Relaxed structures from a DFT study of gaseous Mn(MeCp)(CO)2; name: dicarbonyl(methylcyclopentadienyl)manganese

They can include metastable forms and fragments. An ion may have rearranged or come apart. Learned potentials proposed many of the starting structures.

The neutral form of Mn(MeCp)(CO)2 (8 C, 7 H, 1 Mn and 2 O atoms, triplet), relaxed in ωB97X-D3(BJ):
18
pbc="F F F"
Mn -0.968 0.491 0.343
C 0.824 -0.542 1.018
C 0.78 -0.587 -0.408
C 0.798 -1.825 -1.258
C 0.815 0.76 -0.88
C 0.831 1.632 0.242
C 0.837 0.818 1.428
H 0.807 -1.414 1.673
H 0.291 -1.656 -2.22
H 0.298 -2.664 -0.751
H 1.836 -2.13 -1.472
H 0.788 1.058 -1.929
H 0.868 2.72 0.214
H 0.881 1.184 2.453
C -2.171 -0.674 -0.428
O -2.844 -1.448 -0.94
C -2.039 1.734 1.183
O -2.633 2.546 1.731

The cation of Mn(MeCp)(CO)2 (8 C, 7 H, 1 Mn and 2 O atoms, charge +1, quartet), relaxed in ωB97X-D3(BJ):
18
pbc="F F F"
Mn -0.948 0.484 0.34
C 0.867 -0.573 1.015
C 0.793 -0.577 -0.426
C 0.809 -1.793 -1.306
C 0.867 0.786 -0.856
C 0.909 1.614 0.293
C 0.929 0.762 1.455
H 0.851 -1.463 1.646
H 0.329 -1.598 -2.275
H 0.314 -2.648 -0.825
H 1.854 -2.082 -1.504
H 0.852 1.124 -1.893
H 0.964 2.703 0.305
H 0.973 1.103 2.491
C -2.303 -0.804 -0.294
O -3.03 -1.573 -0.676
C -2.181 1.865 1.05
O -2.85 2.67 1.461

The anion of Mn(MeCp)(CO)2 (8 C, 7 H, 1 Mn and 2 O atoms, charge -1, doublet), relaxed in ωB97X-D3(BJ):
18
pbc="F F F"
Mn -0.928 0.478 0.354
C 0.884 -0.545 1.004
C 0.847 -0.571 -0.425
C 0.831 -1.803 -1.286
C 0.894 0.776 -0.88
C 0.906 1.638 0.252
C 0.911 0.817 1.429
H 0.866 -1.425 1.649
H 0.351 -1.597 -2.255
H 0.261 -2.611 -0.802
H 1.853 -2.175 -1.482
H 0.854 1.087 -1.926
H 0.928 2.728 0.232
H 0.943 1.175 2.458
C -2.224 -0.602 -0.154
O -3.086 -1.331 -0.493
C -2.139 1.604 0.959
O -2.951 2.356 1.367
